Relaxed surfaces of Ba8TaW3Zn4O24 (Pm-3m)

Miller indices refer to the conventional cell with roughly a = 8.1 Å. A slab's termination, or an adsorbate's site, needn't be the most stable one. Unless it was free, the lattice is the bulk crystal's, which may come from another functional.

A (111) slab (24 Ba, 72 O, 3 Ta, 9 W and 12 Zn atoms), relaxed in r2SCAN with the first 44 atoms held:
120
Lattice="11.5003 0 0 5.7501 9.9595 0 0 0 29.8849" pbc="T T F"
Zn 0 0 12.595
Zn 5.75 0 12.595
Zn 2.875 4.98 12.595
Zn 8.625 4.98 12.595
Ba 2.879 1.662 13.77
O 5.75 1.692 13.792
Ba 8.621 1.662 13.77
O 11.5 1.745 13.829
O 4.341 4.134 13.792
O 7.16 4.134 13.792
O 10.139 4.106 13.831
O 12.861 4.106 13.831
Ba 5.75 6.635 13.77
Ba 11.5 6.64 13.764
O 8.625 6.728 13.831
O 14.375 6.728 13.831
O 7.262 9.087 13.829
O 9.986 9.085 13.831
O 13.014 9.085 13.831
O 15.739 9.087 13.829
Ta 5.75 3.32 14.942
W 11.5 3.32 14.942
W 8.625 8.3 14.942
W 14.375 8.3 14.942
Ba 0 0 16.121
Ba 5.75 0.004 16.115
O 4.341 2.506 16.093
O 7.16 2.506 16.093
O 10.139 2.534 16.054
O 12.861 2.534 16.054
O 5.75 4.947 16.093
O 11.5 4.894 16.056
Ba 2.879 4.978 16.115
Ba 8.621 4.978 16.115
O 7.264 7.514 16.054
O 9.989 7.512 16.056
O 13.012 7.512 16.056
O 15.736 7.514 16.054
O 8.625 9.871 16.054
O 14.375 9.871 16.054
Zn 2.875 1.66 17.29
Zn 8.625 1.66 17.29
Zn 5.75 6.64 17.29
Zn 11.5 6.64 17.29
Zn 5.75 3.311 8.538
Zn 11.5 3.302 8.498
O 1.526 2.392 8.961
O 4.206 2.416 8.968
O 7.294 2.416 8.968
O 9.975 2.392 8.961
O 11.5 5.048 9.039
O 5.75 5.08 9.057
Ba 11.5 9.802 9.061
Ba 5.75 9.852 9.071
O 2.86 0.079 9.175
O 8.641 0.079 9.175
Ba 8.632 5.129 9.17
Ba 14.368 5.129 9.17
O 4.395 7.415 9.208
O 7.105 7.415 9.208
O 10.099 7.447 9.213
O 12.901 7.447 9.213
W 2.874 1.609 10.156
W 8.626 1.609 10.156
W 5.75 6.699 10.203
Ta 11.5 6.681 10.212
O 2.858 3.269 11.244
O 8.642 3.269 11.244
O 1.483 0.919 11.3
O 4.253 0.931 11.288
O 7.247 0.931 11.288
O 10.018 0.919 11.3
O 4.392 5.806 11.368
O 7.108 5.806 11.368
O 10.087 5.776 11.43
O 12.914 5.776 11.43
O 5.75 8.232 11.377
Ba 8.638 8.294 11.378
O 11.5 8.281 11.428
Ba 14.363 8.294 11.378
Ba 5.75 3.348 11.568
Ba 11.5 3.336 11.555
Ba 8.631 8.283 18.329
Ba 14.37 8.283 18.329
O 1.438 0.765 18.524
O 10.062 0.765 18.524
Ba 5.75 3.326 18.5
Ba 11.5 3.318 18.501
O 2.874 3.408 18.513
O 8.627 3.408 18.513
O 4.226 5.835 18.518
O 7.274 5.835 18.518
O 9.985 5.827 18.508
O 13.016 5.827 18.508
O 5.75 8.297 18.541
O 4.367 0.739 18.599
O 7.133 0.739 18.599
O 11.5 8.354 18.613
Ta 11.5 0.048 19.71
W 5.75 0.058 19.729
W 2.873 4.926 19.69
W 8.627 4.926 19.69
O 5.75 1.576 20.718
O 11.5 1.652 20.679
O 4.237 4.218 20.67
O 7.263 4.218 20.67
O 9.99 4.22 20.675
O 13.011 4.22 20.675
Ba 5.75 6.527 20.702
Ba 11.5 6.528 20.69
Ba 2.832 1.757 20.804
Ba 8.668 1.757 20.804
O 8.637 6.538 20.84
O 14.363 6.538 20.84
O 7.119 9.197 20.926
O 10.171 9.187 20.911
O 12.83 9.187 20.911
O 15.882 9.197 20.926
Zn 8.636 8.297 21.385
Zn 14.365 8.297 21.385

A (111) slab (24 Ba, 72 O, 3 Ta, 9 W and 12 Zn atoms), relaxed in r2SCAN with the first 40 atoms held:
120
Lattice="11.5003 0 0 5.7501 9.9595 0 0 0 28.7157" pbc="T T F"
Ba 2.879 1.662 12.601
O 5.75 1.692 12.622
Ba 8.621 1.662 12.601
O 4.341 4.134 12.622
O 7.16 4.134 12.622
Ba 5.75 6.635 12.601
Ba 11.5 6.64 12.595
O 11.5 1.745 12.66
O 10.139 4.106 12.662
O 12.861 4.106 12.662
O 8.625 6.728 12.662
O 14.375 6.728 12.662
O 7.262 9.087 12.66
O 9.986 9.085 12.662
O 13.014 9.085 12.662
O 15.739 9.087 12.66
Ta 5.75 3.32 13.773
W 11.5 3.32 13.773
W 8.625 8.3 13.773
W 14.375 8.3 13.773
Ba 5.75 0.004 14.945
O 4.341 2.506 14.924
O 7.16 2.506 14.924
O 10.139 2.534 14.885
O 12.861 2.534 14.885
O 5.75 4.947 14.924
O 11.5 4.894 14.887
Ba 2.879 4.978 14.945
Ba 8.621 4.978 14.945
O 7.264 7.514 14.885
O 9.989 7.512 14.887
O 13.012 7.512 14.887
O 15.736 7.514 14.885
O 8.625 9.871 14.885
O 14.375 9.871 14.885
Ba 0 0 14.952
Zn 2.875 1.66 16.121
Zn 8.625 1.66 16.121
Zn 5.75 6.64 16.121
Zn 11.5 6.64 16.121
Ba 8.693 5.019 7.843
Ba 14.307 5.019 7.843
Ba 11.5 9.881 7.843
Ba 0 0 7.854
O 2.861 0.078 8.007
O 8.64 0.078 8.007
O 1.498 2.439 8.007
O 4.243 2.449 7.993
O 7.258 2.449 7.993
O 10.002 2.439 8.007
O 11.5 5.011 8.007
O 5.75 5.061 7.993
O 4.387 7.443 8.007
O 7.113 7.443 8.007
O 10.09 7.454 8.007
O 12.911 7.454 8.007
W 2.884 1.665 8.882
W 8.616 1.665 8.882
W 5.75 6.629 8.882
Ta 11.5 6.64 8.948
Ba 5.75 3.32 10.125
Ba 11.5 3.312 10.115
Ba 8.619 8.303 10.115
Ba 14.382 8.303 10.115
O 1.502 0.867 10.244
O 4.227 0.873 10.231
O 7.273 0.873 10.231
O 9.998 0.867 10.244
O 2.87 3.224 10.231
O 8.631 3.224 10.231
O 4.393 5.862 10.231
O 7.108 5.862 10.231
O 5.75 8.225 10.244
O 10.086 5.823 10.296
O 12.915 5.823 10.296
O 11.5 8.273 10.296
Zn 0 0 11.219
Zn 5.75 0.056 11.263
Zn 2.924 4.952 11.263
Zn 8.576 4.952 11.263
Ba 5.75 3.32 17.032
Ba 11.5 3.287 17.055
Ba 8.597 8.316 17.055
Ba 14.404 8.316 17.055
O 1.43 0.826 17.506
O 10.07 0.826 17.506
O 5.75 8.308 17.506
O 4.385 0.78 17.612
O 7.115 0.78 17.612
O 2.868 3.408 17.612
O 8.633 3.408 17.612
O 4.233 5.772 17.612
O 7.267 5.772 17.612
O 10.005 5.776 17.595
O 12.996 5.776 17.595
O 11.5 8.367 17.595
Ta 0 0 18.556
W 8.633 4.984 18.623
W 14.368 4.984 18.623
W 11.5 9.951 18.623
Ba 2.837 1.638 19.671
Ba 8.664 1.638 19.671
Ba 11.5 6.64 19.691
Ba 5.75 6.684 19.671
O 11.5 1.564 19.83
O 7.105 9.178 19.83
O 15.896 9.178 19.83
O 5.75 1.522 19.858
O 4.193 4.219 19.858
O 7.307 4.219 19.858
O 9.957 4.235 19.865
O 13.044 4.235 19.865
O 8.646 6.505 19.865
O 14.354 6.505 19.865
O 10.19 9.179 19.865
O 12.811 9.179 19.865
Zn 5.75 3.32 20.186
Zn 11.5 3.329 20.24
Zn 8.633 8.295 20.24
Zn 14.368 8.295 20.24

A (110) slab (16 Ba, 48 O, 2 Ta, 6 W and 8 Zn atoms), relaxed in r2SCAN with the first 32 atoms held:
80
Lattice="8.1319 0 0 0 11.5003 0 0 0 27.1984" pbc="T T F"
Ta 0 0 12.139
O 1.993 0 12.139
Zn 4.066 0 12.139
O 6.138 0 12.139
Ba 2.03 2.871 12.139
Ba 6.102 2.871 12.139
W 0 5.75 12.139
O 1.928 5.75 12.139
Zn 4.066 5.75 12.139
O 6.204 5.75 12.139
Ba 2.03 8.629 12.139
Ba 6.102 8.629 12.139
O 0 1.41 13.548
O 0 4.389 13.5
O 0 7.111 13.5
O 0 10.091 13.548
O 4.066 1.514 13.653
O 4.066 4.239 13.65
O 4.066 7.262 13.65
O 4.066 9.986 13.653
Ba 2.03 0 15.01
Ba 6.102 0 15.01
Zn 0 2.875 15.014
O 2.141 2.875 15.014
W 4.066 2.875 15.014
O 5.991 2.875 15.014
Ba 2.03 5.75 15.017
Ba 6.102 5.75 15.017
Zn 0 8.625 15.014
O 2.141 8.625 15.014
W 4.066 8.625 15.014
O 5.991 8.625 15.014
O 4.066 1.468 8.01
O 4.066 4.297 8.009
O 4.066 7.204 8.009
O 4.066 10.033 8.01
W 4.066 2.878 9.1
W 4.066 8.622 9.1
Ba 2.179 0 9.319
Ba 5.953 0 9.319
O 2.059 2.898 9.254
O 6.073 2.898 9.254
Ba 2.195 5.75 9.288
Ba 5.937 5.75 9.288
O 2.059 8.602 9.254
O 6.073 8.602 9.254
Zn 0 2.883 9.557
Zn 0 8.617 9.557
O 0 1.338 10.664
O 4.066 1.544 10.671
O 4.066 4.253 10.677
O 0 4.438 10.71
O 0 7.062 10.71
O 4.066 7.248 10.677
O 4.066 9.956 10.671
O 0 10.162 10.664
O 4.066 1.553 16.436
O 4.066 4.194 16.419
O 0 4.362 16.425
O 0 7.138 16.425
O 4.066 7.306 16.419
O 4.066 9.947 16.436
O 0 1.359 16.496
O 0 10.141 16.496
Zn 4.066 0 17.585
Zn 4.066 5.75 17.622
O 2.018 0 17.901
O 6.114 0 17.901
Ba 1.88 2.887 17.896
Ba 6.252 2.887 17.896
O 2.088 5.75 17.896
O 6.044 5.75 17.896
Ba 1.88 8.613 17.896
Ba 6.252 8.613 17.896
W 0 0 18.061
Ta 0 5.75 18.057
O 0 4.255 19.135
O 0 7.245 19.135
O 0 1.402 19.161
O 0 10.099 19.161

A (100) slab (16 Ba, 48 O, 2 Ta, 6 W and 8 Zn atoms), relaxed in r2SCAN with the first 32 atoms held:
80
Lattice="8.1319 0 0 0 8.1319 0 0 0 32.0638" pbc="T T F"
Ta 0 0 14.002
O 1.993 0 14.002
Zn 4.066 0 14.002
O 6.138 0 14.002
O 0 1.993 14.002
O 4.066 2.141 14.002
Zn 0 4.066 14.002
O 2.141 4.066 14.002
W 4.066 4.066 14.002
O 5.991 4.066 14.002
O 4.066 5.991 14.002
O 0 6.138 14.002
O 4.066 4.066 15.93
O 0 0 15.995
Ba 2.03 2.03 16.032
Ba 6.102 2.03 16.032
Ba 2.03 6.102 16.032
Ba 6.102 6.102 16.032
O 4.066 0 16.143
O 0 4.066 16.143
Zn 0 0 18.068
O 2.141 0 18.068
W 4.066 0 18.068
O 5.991 0 18.068
O 4.066 1.928 18.068
O 0 2.141 18.068
W 0 4.066 18.068
O 1.928 4.066 18.068
Zn 4.066 4.066 18.068
O 6.204 4.066 18.068
O 0 5.991 18.068
O 4.066 6.204 18.068
O 4.302 0 7.984
O 7.914 4.066 7.981
Ba 6.099 2.038 8.154
Ba 6.099 6.094 8.154
O 6.256 0 9.716
O 5.943 4.066 9.721
O 2.029 0 9.803
W 3.84 0 9.757
W 0.233 4.066 9.755
O 2.046 4.066 9.827
O 4.098 1.895 9.894
O 8.102 2.173 9.884
O 8.102 5.959 9.884
O 4.098 6.237 9.894
Zn 0.033 0 10.077
Zn 4.039 4.066 10.089
O 4.093 0 11.706
O 8.1 4.066 11.704
Ba 6.109 2.025 11.921
Ba 6.109 6.107 11.921
O 0.05 0 12.028
Ba 2.025 2.024 11.977
Ba 2.025 6.108 11.977
O 4.026 4.066 12.077
O 4.093 0 19.99
O 8.099 4.066 19.986
Ba 2.033 2.033 20.137
Ba 6.112 2.025 20.112
Ba 2.033 6.099 20.137
Ba 6.112 6.107 20.112
O 0.046 0 20.255
O 4.033 4.066 20.298
Zn 4.136 0 21.987
Zn 8.116 4.066 21.983
O 4.017 2.17 22.131
O 4.017 5.961 22.131
O 6.07 0 22.196
O 0.056 1.983 22.16
O 6.078 4.066 22.193
O 0.056 6.149 22.16
O 2.219 0 22.317
Ta 7.945 0 22.281
O 1.934 4.066 22.293
W 4.266 4.066 22.272
Ba 2.033 2.032 23.918
Ba 2.033 6.1 23.918
O 0.343 0 24.113
O 3.858 4.066 24.053

A (221) slab (32 Ba, 96 O, 4 Ta, 12 W and 16 Zn atoms), relaxed in r2SCAN with the first 72 atoms held:
160
Lattice="11.5003 0 0 5.7501 17.2504 0 0 0 27.9979" pbc="T T F"
O 7.111 14.88 11.894
O 10.091 14.864 11.94
O 12.91 14.864 11.94
O 15.889 14.88 11.894
Zn 5.75 1.917 11.966
Zn 11.5 1.917 11.966
O 4.341 6.22 11.992
O 7.16 6.22 11.992
O 10.139 6.204 12.038
O 12.861 6.204 12.038
W 8.625 10.542 11.966
W 14.375 10.542 11.966
Ba 2.879 3.836 12.644
Ba 8.621 3.836 12.644
O 8.625 12.357 12.608
O 14.375 12.357 12.608
Ba 5.75 12.46 12.648
Ba 11.5 12.462 12.641
O 5.75 3.871 12.657
O 11.5 3.932 12.678
O 4.236 10.088 13.249
O 7.264 10.088 13.249
Ta 5.75 5.75 13.321
W 11.5 5.75 13.321
O 9.989 10.087 13.252
O 13.012 10.087 13.252
Zn 8.625 14.375 13.321
Zn 14.375 14.375 13.321
O 1.511 1.413 13.391
O 4.236 1.412 13.393
O 7.264 1.412 13.393
O 9.989 1.413 13.391
O 5.75 7.63 13.986
O 11.5 7.568 13.964
Ba 2.879 7.664 13.998
Ba 8.621 7.664 13.998
Ba 5.75 16.288 14.002
Ba 11.5 16.291 13.995
O 8.625 16.394 14.035
O 14.375 16.394 14.035
O 10.139 5.296 14.605
O 12.861 5.296 14.605
W 2.875 0.958 14.677
W 8.625 0.958 14.677
O 4.341 5.28 14.65
O 7.16 5.28 14.65
Zn 5.75 9.584 14.677
Zn 11.5 9.584 14.677
O 7.16 13.887 14.703
O 10.139 13.871 14.749
O 12.861 13.871 14.749
O 15.841 13.887 14.703
O 2.875 2.773 15.318
O 8.625 2.773 15.318
Ba 5.75 2.879 15.352
Ba 11.5 2.876 15.359
O 5.75 11.538 15.367
Ba 8.621 11.503 15.355
Ba 14.379 11.503 15.355
O 11.5 11.599 15.389
O 1.514 0.505 15.96
O 4.239 0.504 15.962
O 7.262 0.504 15.962
O 9.986 0.505 15.96
Zn 2.875 4.792 16.032
Zn 8.625 4.792 16.032
Ta 5.75 13.417 16.032
W 11.5 13.417 16.032
O 4.236 9.079 16.104
O 7.264 9.079 16.104
O 9.989 9.08 16.102
O 13.012 9.08 16.102
O 1.444 3.426 8.077
O 4.278 3.424 8.067
O 7.223 3.424 8.067
O 10.056 3.426 8.077
O 2.842 1.172 8.517
O 8.659 1.172 8.517
Zn 8.591 16.578 8.525
Zn 14.409 16.578 8.525
Ba 11.5 1.229 8.629
Ba 5.75 1.164 8.672
W 2.871 3.094 9.115
W 8.629 3.094 9.115
O 10.095 15.797 9.236
O 12.906 15.797 9.236
O 7.096 15.752 9.276
O 15.904 15.752 9.276
Zn 5.75 11.672 9.791
Ba 11.5 4.68 9.95
O 2.844 4.888 9.906
O 8.657 4.888 9.906
O 5.75 13.505 9.907
Ba 5.75 4.673 9.974
Ba 8.849 13.393 10
Ba 14.151 13.393 10
O 11.5 13.526 10.02
O 1.492 2.468 10.569
O 4.199 2.495 10.552
O 7.302 2.495 10.552
O 10.009 2.468 10.569
O 4.266 10.937 10.633
O 7.234 10.937 10.633
W 5.75 15.345 10.613
Ta 11.5 15.329 10.601
O 9.923 10.952 10.734
O 13.078 10.952 10.734
Zn 2.854 6.654 10.893
Zn 8.647 6.654 10.893
O 5.75 0.022 11.223
O 5.75 17.133 11.191
O 2.881 8.629 11.304
O 8.619 8.629 11.304
Ba 11.5 8.837 11.339
Ba 2.919 0.147 11.411
Ba 8.581 0.147 11.411
Ba 5.75 8.643 11.48
Ba 11.5 6.668 16.607
Ba 8.616 15.1 16.712
Ba 14.385 15.1 16.712
O 5.75 15.418 16.71
O 11.5 15.369 16.666
Ba 5.75 6.626 16.808
O 2.801 6.763 16.761
O 8.699 6.763 16.761
Zn 5.75 0.044 17.114
Zn 11.5 0.071 17.142
O 10.164 13.002 17.245
O 12.837 13.002 17.245
O 10.166 4.254 17.338
O 12.834 4.254 17.338
O 4.373 12.974 17.29
O 7.127 12.974 17.29
O 4.34 4.131 17.419
O 7.16 4.131 17.419
W 2.946 8.675 17.485
W 8.554 8.675 17.485
O 8.623 10.415 17.998
O 14.378 10.415 17.998
Ba 11.5 10.633 17.988
O 5.75 1.749 18.062
O 11.5 1.777 18.085
Ba 2.868 1.98 18.111
Ba 8.632 1.98 18.111
Ba 5.75 10.671 18.067
O 4.232 8.093 18.617
O 7.269 8.093 18.617
O 9.99 8.216 18.757
O 13.011 8.216 18.757
Ta 11.5 3.691 18.903
W 5.75 3.599 18.957
O 5.75 5.401 19.316
Ba 2.999 5.615 19.397
Ba 8.501 5.615 19.397
O 11.5 5.614 19.485
Zn 11.5 7.444 19.496
O 1.528 3.352 19.889
O 9.972 3.352 19.889
O 4.338 3.186 19.964
O 7.163 3.186 19.964
